Relaxed structures from a DFT study of Ti(C2H5)F3 adsorbed on Al-terminated γ-TiAl(110)

They can include metastable forms and reference structures, such as a clean host or a free molecule. Learned potentials proposed many of the starting structures, and made any amorphous part.

A slab (Al48C2F3H5Ti37), relaxed in rev-vdW-DF2 with the first 48 atoms held:
95
Lattice="12.1905 0 0 -4.0635 11.2331 0 0 0 25" pbc="T T F"
Al 0 1.404 6
Al 4.064 1.404 6
Al 8.127 1.404 6
Al 0 4.212 6
Al 4.064 4.212 6
Al 8.127 4.212 6
Al 0 7.021 6
Al 4.064 7.021 6
Al 8.127 7.021 6
Al 0 9.829 6
Al 4.064 9.829 6
Al 8.127 9.829 6
Ti 2.032 0 7.404
Ti 6.095 0 7.404
Ti 10.159 0 7.404
Ti 2.032 2.808 7.404
Ti 6.095 2.808 7.404
Ti 10.159 2.808 7.404
Ti -2.032 5.617 7.404
Ti 2.032 5.617 7.404
Ti 6.095 5.617 7.404
Ti -2.032 8.425 7.404
Ti 2.032 8.425 7.404
Ti 6.095 8.425 7.404
Al 0 1.404 8.808
Al 4.064 1.404 8.808
Al 8.127 1.404 8.808
Al 0 4.212 8.808
Al 4.064 4.212 8.808
Al 8.127 4.212 8.808
Al 0 7.021 8.808
Al 4.064 7.021 8.808
Al 8.127 7.021 8.808
Al 0 9.829 8.808
Al 4.064 9.829 8.808
Al 8.127 9.829 8.808
Ti 2.032 0 10.212
Ti 6.095 0 10.212
Ti 10.159 0 10.212
Ti 2.032 2.808 10.212
Ti 6.095 2.808 10.212
Ti 10.159 2.808 10.212
Ti -2.032 5.617 10.212
Ti 2.032 5.617 10.212
Ti 6.095 5.617 10.212
Ti -2.032 8.425 10.212
Ti 2.032 8.425 10.212
Ti 6.095 8.425 10.212
Al 0.005 1.399 11.639
Al 4.059 1.4 11.642
Al 8.125 1.407 11.65
Al 0.001 4.21 11.622
Al 4.066 4.22 11.618
Al 8.123 4.195 11.64
Al -0.004 7.023 11.622
Al 4.067 7.037 11.641
Al 8.127 7.016 11.624
Al -0.003 9.835 11.632
Al 4.064 9.826 11.65
Al 8.132 9.838 11.638
Ti 2.037 2.81 13.017
Ti 2.033 5.632 13.019
Ti 6.1 5.617 13.035
Ti 10.153 5.601 13.019
Ti -2.036 8.434 13.015
Ti 2.043 0.01 13.119
Ti 6.1 0.002 13.067
Ti 10.152 0 13.073
Ti 6.04 2.792 13.08
Ti 10.204 2.786 13.079
Ti 1.982 8.445 13.075
Ti 6.154 8.442 13.079
Al 0.015 4.234 14.334
Al 4.054 4.249 14.323
Al 8.125 4.189 14.348
Al -0.018 6.998 14.334
Al 4.063 7.042 14.345
Al 8.144 6.988 14.346
Al 8.12 1.408 14.386
Al 4.064 9.824 14.384
Al -0.02 1.444 14.494
Al 4.047 1.437 14.544
Al 0.028 9.787 14.484
Al 8.105 9.795 14.506
Ti 2.061 0.011 15.777
F 0.63 1.332 16.245
F -3.464 9.922 16.248
F -0.585 9.891 16.236
C 3.637 1.431 16.729
H 3.96 3.595 16.842
H 4.719 1.233 16.865
H 2.256 3.121 17.006
C 3.285 2.826 17.257
H 3.21 0.685 17.444
H 3.398 2.877 18.352

A slab (Al48C2F3H5Ti37), relaxed in rev-vdW-DF2 with the first 48 atoms held:
95
Lattice="12.1905 0 0 -4.0635 11.2331 0 0 0 25" pbc="T T F"
Al 0 1.404 6
Al 4.064 1.404 6
Al 8.127 1.404 6
Al 0 4.212 6
Al 4.064 4.212 6
Al 8.127 4.212 6
Al 0 7.021 6
Al 4.064 7.021 6
Al 8.127 7.021 6
Al 0 9.829 6
Al 4.064 9.829 6
Al 8.127 9.829 6
Ti 2.032 0 7.404
Ti 6.095 0 7.404
Ti 10.159 0 7.404
Ti 2.032 2.808 7.404
Ti 6.095 2.808 7.404
Ti 10.159 2.808 7.404
Ti -2.032 5.617 7.404
Ti 2.032 5.617 7.404
Ti 6.095 5.617 7.404
Ti -2.032 8.425 7.404
Ti 2.032 8.425 7.404
Ti 6.095 8.425 7.404
Al 0 1.404 8.808
Al 4.064 1.404 8.808
Al 8.127 1.404 8.808
Al 0 4.212 8.808
Al 4.064 4.212 8.808
Al 8.127 4.212 8.808
Al 0 7.021 8.808
Al 4.064 7.021 8.808
Al 8.127 7.021 8.808
Al 0 9.829 8.808
Al 4.064 9.829 8.808
Al 8.127 9.829 8.808
Ti 2.032 0 10.212
Ti 6.095 0 10.212
Ti 10.159 0 10.212
Ti 2.032 2.808 10.212
Ti 6.095 2.808 10.212
Ti 10.159 2.808 10.212
Ti -2.032 5.617 10.212
Ti 2.032 5.617 10.212
Ti 6.095 5.617 10.212
Ti -2.032 8.425 10.212
Ti 2.032 8.425 10.212
Ti 6.095 8.425 10.212
Al 0.005 1.397 11.637
Al 4.06 1.396 11.634
Al 0.004 4.21 11.623
Al 4.062 4.217 11.623
Al 8.126 4.196 11.643
Al -0.002 7.025 11.622
Al 4.065 7.039 11.639
Al 8.127 7.012 11.627
Al -0.006 9.835 11.641
Al 4.065 9.829 11.648
Al 8.128 9.831 11.635
Al 8.128 1.411 11.651
Ti 2.038 2.797 13.012
Ti 2.038 5.635 13.015
Ti 6.089 5.614 13.035
Ti 10.161 5.6 13.027
Ti -2.039 8.426 13.027
Ti 6.109 0.006 13.07
Ti 10.154 0.004 13.067
Ti 6.033 2.793 13.08
Ti 10.224 2.788 13.085
Ti 6.142 8.438 13.074
Ti 1.986 8.455 13.077
Ti -2.04 11.221 13.105
Al 0.028 4.234 14.341
Al 4.042 4.246 14.344
Al 8.125 4.188 14.346
Al -0.001 7.006 14.327
Al 4.06 7.046 14.346
Al 8.136 6.982 14.343
Al 8.13 1.415 14.384
Al 4.068 9.829 14.385
Al -0.007 1.438 14.524
Al 4.086 1.435 14.487
Al -0.014 9.825 14.504
Al 8.088 9.792 14.491
Ti -2.007 11.192 15.797
F 3.479 1.322 16.231
F -3.503 9.901 16.239
F 0.594 1.311 16.267
H -1.22 8.726 16.665
H 0.431 9.367 16.701
C -0.637 9.66 16.704
C -0.911 10.409 18.019
H -1.859 11 18.031
H -0.11 11.117 18.262
H -1.041 9.7 18.85

A slab (Al48C2F3H5Ti37), relaxed in rev-vdW-DF2 with the first 48 atoms held:
95
Lattice="12.1905 0 0 -4.0635 11.2331 0 0 0 25" pbc="T T F"
Al 0 1.404 6
Al 4.064 1.404 6
Al 8.127 1.404 6
Al 0 4.212 6
Al 4.064 4.212 6
Al 8.127 4.212 6
Al 0 7.021 6
Al 4.064 7.021 6
Al 8.127 7.021 6
Al 0 9.829 6
Al 4.064 9.829 6
Al 8.127 9.829 6
Ti 2.032 0 7.404
Ti 6.095 0 7.404
Ti 10.159 0 7.404
Ti 2.032 2.808 7.404
Ti 6.095 2.808 7.404
Ti 10.159 2.808 7.404
Ti -2.032 5.617 7.404
Ti 2.032 5.617 7.404
Ti 6.095 5.617 7.404
Ti -2.032 8.425 7.404
Ti 2.032 8.425 7.404
Ti 6.095 8.425 7.404
Al 0 1.404 8.808
Al 4.064 1.404 8.808
Al 8.127 1.404 8.808
Al 0 4.212 8.808
Al 4.064 4.212 8.808
Al 8.127 4.212 8.808
Al 0 7.021 8.808
Al 4.064 7.021 8.808
Al 8.127 7.021 8.808
Al 0 9.829 8.808
Al 4.064 9.829 8.808
Al 8.127 9.829 8.808
Ti 2.032 0 10.212
Ti 6.095 0 10.212
Ti 10.159 0 10.212
Ti 2.032 2.808 10.212
Ti 6.095 2.808 10.212
Ti 10.159 2.808 10.212
Ti -2.032 5.617 10.212
Ti 2.032 5.617 10.212
Ti 6.095 5.617 10.212
Ti -2.032 8.425 10.212
Ti 2.032 8.425 10.212
Ti 6.095 8.425 10.212
Al 0.004 1.421 11.641
Al 4.064 1.4 11.624
Al 8.123 1.406 11.622
Al 0.001 4.21 11.65
Al 4.068 4.221 11.638
Al 8.124 4.218 11.632
Al -0.002 7.023 11.65
Al 4.068 7.016 11.639
Al 8.123 7.017 11.642
Al -0.003 9.812 11.64
Al 4.065 9.826 11.622
Al 8.129 9.836 11.618
Ti 2.037 0.001 13.035
Ti 10.159 0.015 13.019
Ti 6.091 2.817 13.015
Ti 6.1 8.426 13.017
Ti 2.026 11.218 13.019
Ti 2.091 2.825 13.079
Ti 10.109 2.828 13.075
Ti -2.027 5.619 13.067
Ti 2.025 5.616 13.073
Ti 6.107 5.627 13.12
Ti -2.087 8.409 13.079
Ti 2.077 8.402 13.079
Al -0.001 1.426 14.345
Al 4.081 1.371 14.345
Al 8.109 1.381 14.335
Al -0.003 9.805 14.348
Al 4.079 9.85 14.334
Al 8.117 9.866 14.323
Al 0 4.207 14.384
Al -0.008 7.025 14.386
Al 4.043 4.178 14.506
Al 8.155 4.17 14.484
Al 4.044 7.061 14.493
Al 8.11 7.054 14.544
Ti 6.125 5.628 15.777
F 4.665 4.304 16.247
F 7.543 4.276 16.236
F 4.691 6.945 16.246
C 7.7 7.05 16.729
H 7.981 9.22 16.83
H 8.785 6.866 16.857
H 6.293 8.711 17.039
C 7.333 8.438 17.264
H 7.288 6.296 17.445
H 7.474 8.494 18.356

A slab (Al48C2F3H5Ti37), relaxed in rev-vdW-DF2 with the first 48 atoms held:
95
Lattice="12.1905 0 0 -4.0635 11.2331 0 0 0 25" pbc="T T F"
Al 0 1.404 6
Al 4.064 1.404 6
Al 8.127 1.404 6
Al 0 4.212 6
Al 4.064 4.212 6
Al 8.127 4.212 6
Al 0 7.021 6
Al 4.064 7.021 6
Al 8.127 7.021 6
Al 0 9.829 6
Al 4.064 9.829 6
Al 8.127 9.829 6
Ti 2.032 0 7.404
Ti 6.095 0 7.404
Ti 10.159 0 7.404
Ti 2.032 2.808 7.404
Ti 6.095 2.808 7.404
Ti 10.159 2.808 7.404
Ti -2.032 5.617 7.404
Ti 2.032 5.617 7.404
Ti 6.095 5.617 7.404
Ti -2.032 8.425 7.404
Ti 2.032 8.425 7.404
Ti 6.095 8.425 7.404
Al 0 1.404 8.808
Al 4.064 1.404 8.808
Al 8.127 1.404 8.808
Al 0 4.212 8.808
Al 4.064 4.212 8.808
Al 8.127 4.212 8.808
Al 0 7.021 8.808
Al 4.064 7.021 8.808
Al 8.127 7.021 8.808
Al 0 9.829 8.808
Al 4.064 9.829 8.808
Al 8.127 9.829 8.808
Ti 2.032 0 10.212
Ti 6.095 0 10.212
Ti 10.159 0 10.212
Ti 2.032 2.808 10.212
Ti 6.095 2.808 10.212
Ti 10.159 2.808 10.212
Ti -2.032 5.617 10.212
Ti 2.032 5.617 10.212
Ti 6.095 5.617 10.212
Ti -2.032 8.425 10.212
Ti 2.032 8.425 10.212
Ti 6.095 8.425 10.212
Al 0.003 1.421 11.641
Al 4.064 1.398 11.624
Al 8.123 1.407 11.624
Al 0 4.209 11.65
Al 4.065 4.218 11.633
Al 8.122 4.219 11.638
Al -0.001 7.023 11.649
Al 4.07 7.016 11.641
Al 8.124 7.016 11.635
Al -0.002 9.811 11.64
Al 4.066 9.828 11.62
Al 8.128 9.838 11.624
Ti 2.034 0 13.035
Ti 10.163 0.019 13.023
Ti 6.086 2.817 13.017
Ti 6.107 8.427 13.015
Ti 2.025 11.216 13.019
Ti 2.087 2.823 13.077
Ti 10.104 2.83 13.081
Ti -2.028 5.617 13.069
Ti 2.027 5.616 13.066
Ti 6.088 5.623 13.114
Ti -2.088 8.41 13.077
Ti 2.084 8.401 13.077
Al 0.003 1.429 14.347
Al 4.079 1.368 14.346
Al 8.106 1.385 14.338
Al 0.002 9.802 14.346
Al 4.07 9.85 14.325
Al 8.114 9.868 14.345
Al 0.002 4.21 14.383
Al -0.001 7.024 14.38
Al 4.031 4.169 14.491
Al 8.145 4.175 14.506
Al 4.093 7.051 14.526
Al 8.151 7.058 14.491
Ti 6.059 5.623 15.771
F 7.523 4.303 16.247
F 7.503 6.951 16.228
F 4.642 4.299 16.252
C 4.552 7.102 16.706
H 4.874 8.157 16.741
H 2.405 7.541 16.777
H 2.817 5.886 17.268
C 3.15 6.934 17.313
H 5.255 6.606 17.428
H 3.136 7.252 18.368

A slab (Al48C2F3H5Ti37), relaxed in rev-vdW-DF2 with the first 48 atoms held:
95
Lattice="12.1905 0 0 -4.0635 11.2331 0 0 0 25" pbc="T T F"
Al 0 1.404 6
Al 4.064 1.404 6
Al 8.127 1.404 6
Al 0 4.212 6
Al 4.064 4.212 6
Al 8.127 4.212 6
Al 0 7.021 6
Al 4.064 7.021 6
Al 8.127 7.021 6
Al 0 9.829 6
Al 4.064 9.829 6
Al 8.127 9.829 6
Ti 2.032 0 7.404
Ti 6.095 0 7.404
Ti 10.159 0 7.404
Ti 2.032 2.808 7.404
Ti 6.095 2.808 7.404
Ti 10.159 2.808 7.404
Ti -2.032 5.617 7.404
Ti 2.032 5.617 7.404
Ti 6.095 5.617 7.404
Ti -2.032 8.425 7.404
Ti 2.032 8.425 7.404
Ti 6.095 8.425 7.404
Al 0 1.404 8.808
Al 4.064 1.404 8.808
Al 8.127 1.404 8.808
Al 0 4.212 8.808
Al 4.064 4.212 8.808
Al 8.127 4.212 8.808
Al 0 7.021 8.808
Al 4.064 7.021 8.808
Al 8.127 7.021 8.808
Al 0 9.829 8.808
Al 4.064 9.829 8.808
Al 8.127 9.829 8.808
Ti 2.032 0 10.212
Ti 6.095 0 10.212
Ti 10.159 0 10.212
Ti 2.032 2.808 10.212
Ti 6.095 2.808 10.212
Ti 10.159 2.808 10.212
Ti -2.032 5.617 10.212
Ti 2.032 5.617 10.212
Ti 6.095 5.617 10.212
Ti -2.032 8.425 10.212
Ti 2.032 8.425 10.212
Ti 6.095 8.425 10.212
Al 4.069 1.412 11.636
Al 8.123 1.412 11.634
Al -0.001 4.213 11.648
Al 4.067 4.209 11.636
Al 8.123 4.207 11.64
Al -0.005 7.003 11.639
Al 4.066 7.018 11.624
Al 8.129 7.028 11.625
Al 0.001 9.824 11.624
Al 4.06 9.831 11.623
Al 8.131 9.845 11.643
Al 0.001 1.397 11.651
Ti 6.091 0.011 13.013
Ti 6.103 5.615 13.027
Ti -2.025 8.428 13.036
Ti 2.026 8.408 13.016
Ti 6.096 8.439 13.027
Ti 2.102 0.017 13.084
Ti 10.101 0.019 13.079
Ti 2.025 2.802 13.069
Ti 6.093 2.82 13.105
Ti 10.169 2.805 13.069
Ti 2.071 5.593 13.072
Ti 10.106 5.597 13.079
Al -0.001 6.996 14.347
Al 4.071 7.039 14.334
Al 8.125 7.056 14.336
Al 0.024 9.796 14.348
Al 4.04 9.807 14.338
Al 8.129 9.854 14.345
Al 0.003 1.393 14.383
Al -0.002 4.213 14.385
Al 4.055 1.371 14.525
Al 8.148 1.372 14.487
Al 4.028 4.248 14.489
Al 8.115 4.218 14.507
Ti 6.122 2.849 15.797
F 7.546 1.488 16.232
F 4.626 4.139 16.238
F 4.659 1.496 16.266
C 7.493 4.384 16.703
H 8.559 4.682 16.701
H 6.906 5.316 16.666
H 6.275 3.039 18.03
C 7.222 3.632 18.017
H 8.025 2.925 18.257
H 7.093 4.339 18.849
